Relaxed structures from a DFT study of CO adsorbed on Co/Si-terminated CoSi(100) precovered with 8.5 SiCl per nm²

They can include metastable forms and reference structures, such as a clean host or a free molecule. Learned potentials proposed many of the starting structures, and made any amorphous part.

A slab (CCl10Co48OSi58), relaxed in rev-vdW-DF2 with the first 48 atoms held:
118
Lattice="12.4992 0 0 -3.1248 9.3744 0 0 0 25" pbc="T T F"
Co 0 2.219 6
Co 6.25 2.219 6
Co 3.125 5.344 6
Co 9.374 5.344 6
Co 0 8.469 6
Co 6.25 8.469 6
Si 0.983 0 6.055
Si 7.232 0 6.055
Si 4.107 3.125 6.055
Si 10.357 3.125 6.055
Si 0.983 6.25 6.055
Si 7.232 6.25 6.055
Si 4.687 0.58 6.874
Si 10.937 0.58 6.874
Co 2.468 1.562 6.929
Co 8.718 1.562 6.929
Si 1.562 3.704 6.874
Si 7.812 3.704 6.874
Co -0.657 4.687 6.929
Co 5.593 4.687 6.929
Si -1.562 6.829 6.874
Si 4.687 6.829 6.874
Co 2.468 7.812 6.929
Co 8.718 7.812 6.929
Co 4.687 2.468 8.21
Co 10.937 2.468 8.21
Co 1.562 5.593 8.21
Co 7.812 5.593 8.21
Co -1.562 8.718 8.21
Co 4.687 8.718 8.21
Si 0.58 1.562 8.264
Si 6.829 1.562 8.264
Si 3.704 4.687 8.264
Si 9.954 4.687 8.264
Si 0.58 7.812 8.264
Si 6.829 7.812 8.264
Co 5.344 0 9.139
Co 11.594 0 9.139
Si 3.125 0.983 9.084
Si 9.374 0.983 9.084
Co 2.219 3.125 9.139
Co 8.469 3.125 9.139
Si 0 4.107 9.084
Si 6.25 4.107 9.084
Co -0.906 6.25 9.139
Co 5.344 6.25 9.139
Si 3.125 7.232 9.084
Si 9.374 7.232 9.084
Co 0.001 2.2 10.445
Co 6.254 2.232 10.417
Co 3.099 5.32 10.415
Co 9.375 5.356 10.424
Co 6.267 8.446 10.422
Co -0.021 8.478 10.419
Si 0.962 0.014 10.506
Si 7.243 0.013 10.472
Si 4.106 3.118 10.496
Si 10.37 3.095 10.494
Si 0.977 6.237 10.474
Si 7.229 6.253 10.484
Si 10.918 0.54 11.333
Si 4.704 0.596 11.275
Co 8.732 1.563 11.327
Si 1.55 3.675 11.316
Si 7.834 3.716 11.263
Co -0.637 4.679 11.339
Si 4.686 6.809 11.28
Si -1.564 6.854 11.3
Co 2.498 7.792 11.302
Co 2.458 1.556 11.399
Co 5.61 4.688 11.379
Co 8.731 7.795 11.379
Co 4.715 2.465 12.643
Si 3.61 4.725 12.616
Si 10.002 4.755 12.608
Si 0.612 7.853 12.576
Co 4.707 8.675 12.575
Si 6.881 1.629 12.746
Co 11.029 2.406 12.697
Co 1.51 5.572 12.695
Co 7.826 5.573 12.688
Co -1.568 8.702 12.729
Si 0.597 1.467 12.847
Si 6.778 7.703 12.77
Si 9.342 0.914 13.52
Co 8.578 3.174 13.489
Si 0.002 4.028 13.522
Si 6.366 3.964 13.501
Si 3.134 7.142 13.514
Co 2.328 9.347 13.461
Si 3.265 0.906 13.559
Co 5.182 6.118 13.617
Si 9.31 7.15 13.611
Co 8.32 9.196 13.61
Co 2.278 3.025 13.679
Co -0.881 6.364 13.711
Si 4.364 3.875 14.694
Si 10.432 3.082 14.839
Si 7.257 0.058 14.907
Si 8.41 4.957 14.916
Si 1.133 6.371 14.885
Si -0.895 8.359 14.886
C 1.737 2.619 15.293
Si 1.42 8.711 15.359
Si 10.688 5.375 15.466
Si 5.203 7.44 15.471
Si 7.34 8.546 15.492
O 1.363 2.323 16.344
Cl 7.324 1.47 16.446
Cl 10.672 2.061 16.633
Cl 4.43 3.34 16.683
Cl 7.378 4.929 16.71
Cl 1.536 5.369 16.651
Cl -1.825 8.697 16.679
Cl 4.642 6.835 17.381
Cl 1.612 9.043 17.383
Cl -1.62 5.507 17.517
Cl 7.745 8.348 17.528

A slab (CCl10Co48OSi58), relaxed in rev-vdW-DF2 with the first 48 atoms held:
118
Lattice="12.4992 0 0 -3.1248 9.3744 0 0 0 25" pbc="T T F"
Co 0 2.219 6
Co 6.25 2.219 6
Co 3.125 5.344 6
Co 9.374 5.344 6
Co 0 8.469 6
Co 6.25 8.469 6
Si 0.983 0 6.055
Si 7.232 0 6.055
Si 4.107 3.125 6.055
Si 10.357 3.125 6.055
Si 0.983 6.25 6.055
Si 7.232 6.25 6.055
Si 4.687 0.58 6.874
Si 10.937 0.58 6.874
Co 2.468 1.562 6.929
Co 8.718 1.562 6.929
Si 1.562 3.704 6.874
Si 7.812 3.704 6.874
Co -0.657 4.687 6.929
Co 5.593 4.687 6.929
Si -1.562 6.829 6.874
Si 4.687 6.829 6.874
Co 2.468 7.812 6.929
Co 8.718 7.812 6.929
Co 4.687 2.468 8.21
Co 10.937 2.468 8.21
Co 1.562 5.593 8.21
Co 7.812 5.593 8.21
Co -1.562 8.718 8.21
Co 4.687 8.718 8.21
Si 0.58 1.562 8.264
Si 6.829 1.562 8.264
Si 3.704 4.687 8.264
Si 9.954 4.687 8.264
Si 0.58 7.812 8.264
Si 6.829 7.812 8.264
Co 5.344 0 9.139
Co 11.594 0 9.139
Si 3.125 0.983 9.084
Si 9.374 0.983 9.084
Co 2.219 3.125 9.139
Co 8.469 3.125 9.139
Si 0 4.107 9.084
Si 6.25 4.107 9.084
Co -0.906 6.25 9.139
Co 5.344 6.25 9.139
Si 3.125 7.232 9.084
Si 9.374 7.232 9.084
Co -0.002 2.225 10.427
Co 6.251 2.199 10.436
Co 3.116 5.336 10.407
Co 9.358 5.342 10.414
Co 0.007 8.452 10.43
Co 6.256 8.487 10.403
Si 0.987 0.007 10.499
Si 7.224 0.011 10.487
Si 4.117 3.087 10.479
Si 10.357 3.12 10.506
Si 0.975 6.255 10.491
Si 7.233 6.267 10.474
Si 4.68 0.532 11.334
Si 10.942 0.603 11.297
Co 2.481 1.553 11.335
Si 1.574 3.713 11.264
Si 7.811 3.707 11.295
Co 5.629 4.669 11.303
Si -1.552 6.833 11.3
Si 4.687 6.803 11.26
Co 8.745 7.811 11.334
Co 8.712 1.569 11.409
Co -0.644 4.694 11.381
Co 2.447 7.793 11.39
Si 3.75 4.705 12.578
Si 9.869 4.759 12.617
Si 6.832 7.868 12.646
Co 4.717 8.611 12.566
Co -1.506 8.698 12.646
Si 6.838 1.55 12.745
Co 4.749 2.402 12.675
Co 10.939 2.475 12.682
Co 1.587 5.57 12.7
Co 7.776 5.615 12.673
Si 0.614 1.629 12.764
Si 0.578 7.712 12.825
Si 3.12 0.939 13.527
Co 2.31 3.164 13.485
Si 0.102 3.976 13.499
Si 6.242 4.03 13.486
Si 9.379 7.128 13.521
Co 8.518 9.372 13.489
Si 9.439 0.914 13.64
Co -1.043 6.134 13.644
Co 5.368 6.2 13.575
Si 3.176 7.084 13.552
Co 8.478 3.123 13.656
Co 2.29 9.205 13.704
Si 10.584 3.873 14.696
Si 4.337 9.268 14.697
Si 0.953 0.028 14.935
Si 4.165 3.108 14.85
Si 2.16 4.934 14.911
Si 7.237 6.362 14.903
C 7.945 2.751 15.283
Si 4.433 5.426 15.427
Si 7.876 8.524 15.392
Si -0.981 7.479 15.493
Si 1.135 8.659 15.513
O 7.562 2.437 16.33
Cl 1.069 1.492 16.415
Cl 4.372 2.044 16.647
Cl 7.828 5.373 16.639
Cl 4.81 8.722 16.625
Cl 10.669 3.322 16.68
Cl 1.158 4.889 16.719
Cl -1.46 6.868 17.427
Cl 1.779 8.282 17.449
Cl 7.987 8.921 17.411
Cl 4.63 5.577 17.481

A slab (Cl10Co48Si58), relaxed in rev-vdW-DF2 with the first 48 atoms held:
116
Lattice="12.4992 0 0 -3.1248 9.3744 0 0 0 25" pbc="T T F"
Co 0 2.219 6
Co 6.25 2.219 6
Co 3.125 5.344 6
Co 9.374 5.344 6
Co 0 8.469 6
Co 6.25 8.469 6
Si 0.983 0 6.055
Si 7.232 0 6.055
Si 4.107 3.125 6.055
Si 10.357 3.125 6.055
Si 0.983 6.25 6.055
Si 7.232 6.25 6.055
Si 4.687 0.58 6.874
Si 10.937 0.58 6.874
Co 2.468 1.562 6.929
Co 8.718 1.562 6.929
Si 1.562 3.704 6.874
Si 7.812 3.704 6.874
Co -0.657 4.687 6.929
Co 5.593 4.687 6.929
Si -1.562 6.829 6.874
Si 4.687 6.829 6.874
Co 2.468 7.812 6.929
Co 8.718 7.812 6.929
Co 4.687 2.468 8.21
Co 10.937 2.468 8.21
Co 1.562 5.593 8.21
Co 7.812 5.593 8.21
Co -1.562 8.718 8.21
Co 4.687 8.718 8.21
Si 0.58 1.562 8.264
Si 6.829 1.562 8.264
Si 3.704 4.687 8.264
Si 9.954 4.687 8.264
Si 0.58 7.812 8.264
Si 6.829 7.812 8.264
Co 5.344 0 9.139
Co 11.594 0 9.139
Si 3.125 0.983 9.084
Si 9.374 0.983 9.084
Co 2.219 3.125 9.139
Co 8.469 3.125 9.139
Si 0 4.107 9.084
Si 6.25 4.107 9.084
Co -0.906 6.25 9.139
Co 5.344 6.25 9.139
Si 3.125 7.232 9.084
Si 9.374 7.232 9.084
Co 0.001 2.21 10.436
Co 6.257 2.234 10.411
Co 3.112 5.33 10.415
Co 9.372 5.353 10.431
Co -0.02 8.456 10.416
Co 6.265 8.455 10.419
Si 0.963 0.014 10.506
Si 7.239 0.025 10.471
Si 4.105 3.113 10.496
Si 10.368 3.106 10.501
Si 0.976 6.232 10.481
Si 7.229 6.247 10.485
Si 4.696 0.554 11.284
Si 10.931 0.554 11.326
Co 2.476 1.529 11.345
Co 8.721 1.578 11.328
Si 1.567 3.684 11.294
Si 7.819 3.713 11.289
Si -1.559 6.838 11.311
Si 4.692 6.834 11.27
Co 2.5 7.789 11.305
Co -0.634 4.673 11.369
Co 5.603 4.679 11.382
Co 8.729 7.794 11.373
Co 4.737 2.385 12.616
Si 9.997 4.75 12.636
Si 0.606 7.848 12.613
Co 4.713 8.742 12.581
Co 11.005 2.405 12.687
Si 3.656 4.744 12.675
Co 1.524 5.601 12.688
Co 7.806 5.569 12.696
Si 6.792 7.75 12.728
Co -1.576 8.7 12.701
Si 6.88 1.627 12.79
Si 0.627 1.493 12.917
Co 2.284 3.095 13.429
Si 9.356 0.936 13.512
Co 8.552 3.17 13.521
Si 0.092 3.925 13.538
Co 5.257 6.194 13.498
Si 3.163 7.125 13.473
Co 2.303 9.291 13.508
Si 3.18 0.978 13.579
Si 6.229 4.012 13.566
Si 9.311 7.152 13.606
Co 8.326 9.209 13.607
Co -0.913 6.385 13.722
Si 4.126 3.314 14.703
Si 10.442 3.109 14.862
Si 8.36 4.928 14.941
Si 1.112 6.173 14.904
Si -0.885 8.452 14.891
Si 4.077 9.372 14.937
Si 5.227 7.404 15.416
Si 1.444 8.47 15.407
Si 10.637 5.428 15.473
Si 7.381 8.472 15.475
Cl 7.4 1.364 16.499
Cl 1.449 4.907 16.527
Cl 10.786 2.084 16.646
Cl -1.867 9.161 16.563
Cl 4.343 2.864 16.696
Cl 7.329 4.799 16.734
Cl 4.61 6.63 17.248
Cl 1.684 8.77 17.439
Cl -1.656 5.777 17.497
Cl 7.798 8.234 17.498
